Relaxed crystal structures

HfCoSb (F-43m), relaxed in r2SCAN:
{"group": "F-43m", "cell": {"a": 6.028}, "sites": [["Hf", "4a", 0, 0, 0], ["Co", "4c", 0.25, 0.25, 0.25], ["Sb", "4b", 0.5, 0.5, 0.5]]}

HfCoSn (F-43m), relaxed in r2SCAN:
{"group": "F-43m", "cell": {"a": 6.103}, "sites": [["Hf", "4a", 0, 0, 0], ["Co", "4c", 0.25, 0.25, 0.25], ["Sn", "4b", 0.5, 0.5, 0.5]]}

HfCoBi (F-43m), relaxed in r2SCAN:
{"group": "F-43m", "cell": {"a": 6.151}, "sites": [["Hf", "4a", 0, 0, 0], ["Co", "4c", 0.25, 0.25, 0.25], ["Bi", "4b", 0.5, 0.5, 0.5]]}

HfTaCo (F-43m), relaxed in r2SCAN:
{"group": "F-43m", "cell": {"a": 6.022}, "sites": [["Hf", "4a", 0, 0, 0], ["Co", "4c", 0.25, 0.25, 0.25], ["Ta", "4b", 0.5, 0.5, 0.5]]}
